Relaxed structures: Fm-3m Na2Se(111) on F-43m GaAs(111)B

3 cells of Na2Se(111) on 4 of GaAs(111)B, with [11-2] along [10-1]; the film is strained by −3.1% and −3.1% in the plane and +2.1% along its normal. The learned potential PET-MAD placed the film on the substrate, for up to three pairs of terminations. DFT then relaxed up to 6 Å on each side of the interface, with the rest of the substrate held and the rest of the film rigid, and the same atoms of each slab alone.

The interface (28 As, 28 Ga, 30 Na and 15 Se atoms), relaxed in r2SCAN+rVV10:
101
Lattice="7.9899 0 0 -3.9949 6.9194 0 0 0 53.76" pbc="T T F"
Ga 3.992 2.481 6.585
Ga -2.154 5.673 6.586
Ga 2.153 5.671 6.581
As -0.003 0.291 6.669
As -1.746 3.308 6.668
As 1.741 3.31 6.666
As 0 6.915 6.729
Ga 1.993 3.455 9.148
Ga 0.002 0.004 9.15
Ga -1.991 3.454 9.15
Ga 0.003 6.918 9.225
As 1.993 1.155 10.015
As 6.001 1.155 10.016
As 0.002 4.604 10.015
As 3.996 4.611 10.005
Ga 1.998 1.153 12.452
Ga 5.992 1.153 12.452
Ga 0 4.613 12.452
Ga 3.995 4.613 12.452
As 0 2.307 13.267
As 3.995 2.307 13.267
As -1.998 5.766 13.267
As 1.998 5.766 13.267
Ga 0 2.307 15.714
Ga 3.995 2.307 15.714
Ga -1.998 5.766 15.714
Ga 1.998 5.766 15.714
As 0 0 16.529
As 3.995 0 16.529
As -1.997 3.46 16.529
As 1.997 3.46 16.529
Ga 0 0 18.976
Ga 3.995 0 18.976
Ga -1.997 3.46 18.976
Ga 1.997 3.46 18.976
As 1.998 1.153 19.791
As 5.992 1.153 19.791
As 0 4.613 19.791
As 3.995 4.613 19.791
Ga 1.998 1.153 22.237
Ga 5.992 1.153 22.237
Ga 0 4.613 22.237
Ga 3.995 4.613 22.237
As 3.993 2.301 22.995
As -1.992 5.769 22.998
As 1.993 5.77 22.988
As -0.004 2.309 23.217
Ga 3.995 2.196 25.404
Ga -1.915 5.843 25.408
Ga 1.898 5.808 25.397
Ga -0.031 2.32 25.816
As 2.121 3.526 26.355
As 5.822 3.566 26.377
As 3.981 6.774 26.36
As 0.005 6.917 26.481
Ga 3.943 4.63 27.826
Na 5.483 1.804 28.888
Na 0.756 4.704 28.91
Na 1.551 0.401 28.962
Se 3.93 4.664 30.172
Se -0.067 2.336 30.319
Se 3.928 0.025 30.477
Na 6.594 0.058 31.346
Na 2.587 2.345 31.317
Na -1.385 4.618 31.333
Na -0.06 2.34 33.246
Na 3.925 0.033 33.3
Na 3.93 4.646 33.367
Se 6.593 0.033 34.314
Se 2.598 2.34 34.314
Se -1.397 4.646 34.314
Na 1.265 0.033 35.338
Na 5.26 2.34 35.338
Na 1.265 4.646 35.338
Na 6.592 0.032 37.261
Na 2.597 2.339 37.261
Na -1.398 4.645 37.261
Se 1.266 0.033 38.286
Se 5.261 2.34 38.286
Se 1.266 4.646 38.286
Na 3.928 0.033 39.31
Na -0.066 2.34 39.31
Na 3.928 4.646 39.31
Na 1.265 0.032 41.233
Na 5.26 2.339 41.233
Na 1.265 4.645 41.233
Se 3.93 0.033 42.258
Se -0.065 2.34 42.258
Se 3.93 4.646 42.258
Na 6.587 0.031 43.282
Na 2.593 2.337 43.282
Na -1.403 4.644 43.282
Na 3.939 0.039 45.189
Na -0.056 2.345 45.189
Na 3.939 4.652 45.189
Se 6.6 0.035 46.254
Se 2.605 2.342 46.254
Se -1.39 4.648 46.254
Na 1.271 0.034 47.211
Na 5.266 2.341 47.211
Na 1.271 4.647 47.211

The strained slab of Fm-3m Na2Se(111) alone (30 Na and 15 Se atoms), relaxed in r2SCAN+rVV10:
45
Lattice="7.9899 0 0 -3.9949 6.9194 0 0 0 32" pbc="T T F"
Na 1.264 0.031 7.08
Na 5.257 2.339 7.08
Na 1.263 4.648 7.083
Se 3.929 0.032 8.035
Se -0.067 2.339 8.032
Se 3.93 4.645 8.034
Na 6.592 0.035 9.102
Na 2.595 2.339 9.101
Na -1.399 4.645 9.102
Na 3.927 0.034 10.987
Na -0.067 2.341 10.994
Na 3.926 4.648 10.996
Se 6.592 0.033 12.024
Se 2.597 2.34 12.024
Se -1.398 4.646 12.024
Na 1.264 0.033 13.048
Na 5.259 2.34 13.048
Na 1.264 4.646 13.048
Na 6.59 0.032 14.971
Na 2.595 2.339 14.971
Na -1.4 4.645 14.971
Se 1.265 0.033 15.996
Se 5.26 2.34 15.996
Se 1.265 4.646 15.996
Na 3.927 0.033 17.02
Na -0.068 2.34 17.02
Na 3.927 4.646 17.02
Na 1.264 0.032 18.943
Na 5.259 2.339 18.943
Na 1.264 4.645 18.943
Se 3.928 0.033 19.968
Se -0.067 2.34 19.968
Se 3.928 4.646 19.968
Na 6.586 0.031 20.991
Na 2.591 2.337 20.991
Na -1.404 4.644 20.991
Na 3.938 0.039 22.899
Na -0.057 2.345 22.899
Na 3.938 4.652 22.899
Se 6.599 0.035 23.964
Se 2.604 2.342 23.964
Se -1.391 4.648 23.964
Na 1.27 0.034 24.92
Na 5.265 2.341 24.92
Na 1.27 4.647 24.92

The interface (28 As, 28 Ga, 30 Na and 15 Se atoms), relaxed in r2SCAN+rVV10:
101
Lattice="7.9899 0 0 -3.9949 6.9194 0 0 0 57.6" pbc="T T F"
As -2.003 5.761 7.223
Ga -2.003 3.704 8.781
Ga -3.782 6.794 8.79
Ga -0.223 6.79 8.792
As 5.984 1.148 9.31
Ga 1.994 3.463 9.665
As 1.994 1.129 9.93
As -0.03 4.619 9.93
As 4.017 4.624 9.933
Ga 5.992 1.155 12.027
Ga 1.997 1.166 12.351
Ga 0.011 4.606 12.351
Ga 3.985 4.607 12.354
As 0 2.307 13.085
As 3.995 2.307 13.085
As -1.998 5.766 13.085
As 1.998 5.766 13.085
Ga 0 2.307 15.532
Ga 3.995 2.307 15.532
Ga -1.998 5.766 15.532
Ga 1.998 5.766 15.532
As 0 0 16.347
As 3.995 0 16.347
As -1.997 3.46 16.347
As 1.997 3.46 16.347
Ga 0 0 18.794
Ga 3.995 0 18.794
Ga -1.997 3.46 18.794
Ga 1.997 3.46 18.794
As 1.998 1.153 19.609
As 5.992 1.153 19.609
As 0 4.613 19.609
As 3.995 4.613 19.609
Ga 1.998 1.153 22.055
Ga 5.992 1.153 22.055
Ga 0 4.613 22.055
Ga 3.995 4.613 22.055
As 0 2.307 22.871
As 3.995 2.307 22.871
As -1.998 5.766 22.871
As 1.998 5.766 22.871
Ga -0.002 2.298 25.322
Ga 3.99 2.315 25.334
Ga -2.01 5.783 25.319
Ga 2.013 5.789 25.32
As 0.004 0.009 26.111
As -1.979 3.483 26.147
As 1.971 3.488 26.144
As 0.001 6.903 26.15
Ga 0.01 0.01 28.537
Ga 4.018 0.52 28.537
Ga 2.444 3.202 28.523
Ga 5.549 3.252 28.538
As 1.945 1.116 29.61
As 6.092 1.156 29.595
As 3.96 4.711 29.626
Na -2.447 4.725 32.347
Na 5.572 0.167 32.395
Na 1.634 2.437 32.36
Se 0.252 4.745 33.385
Se 0.256 0.133 33.455
Se 4.25 2.441 33.517
Na 2.918 0.118 34.479
Na -1.063 2.45 34.479
Na 2.907 4.749 34.481
Na 0.263 0.142 36.402
Na 4.259 2.448 36.414
Na 0.262 4.755 36.385
Se 2.927 0.142 37.453
Se -1.068 2.449 37.453
Se 2.927 4.755 37.453
Na 5.589 0.142 38.477
Na 1.594 2.449 38.477
Na -2.401 4.755 38.477
Na 2.925 0.141 40.4
Na -1.07 2.447 40.4
Na 2.925 4.754 40.4
Se 5.59 0.142 41.425
Se 1.595 2.449 41.425
Se -2.4 4.755 41.425
Na 0.262 0.142 42.449
Na 4.257 2.449 42.449
Na 0.262 4.755 42.449
Na 5.589 0.141 44.372
Na 1.594 2.447 44.372
Na -2.401 4.754 44.372
Se 0.264 0.142 45.397
Se 4.259 2.449 45.397
Se 0.264 4.755 45.397
Na 2.921 0.14 46.421
Na -1.074 2.446 46.421
Na 2.921 4.753 46.421
Na 0.273 0.147 48.328
Na 4.268 2.454 48.328
Na 0.273 4.76 48.328
Se 2.934 0.144 49.393
Se -1.061 2.451 49.393
Se 2.934 4.757 49.393
Na 5.595 0.143 50.349
Na 1.6 2.45 50.349
Na -2.395 4.756 50.349
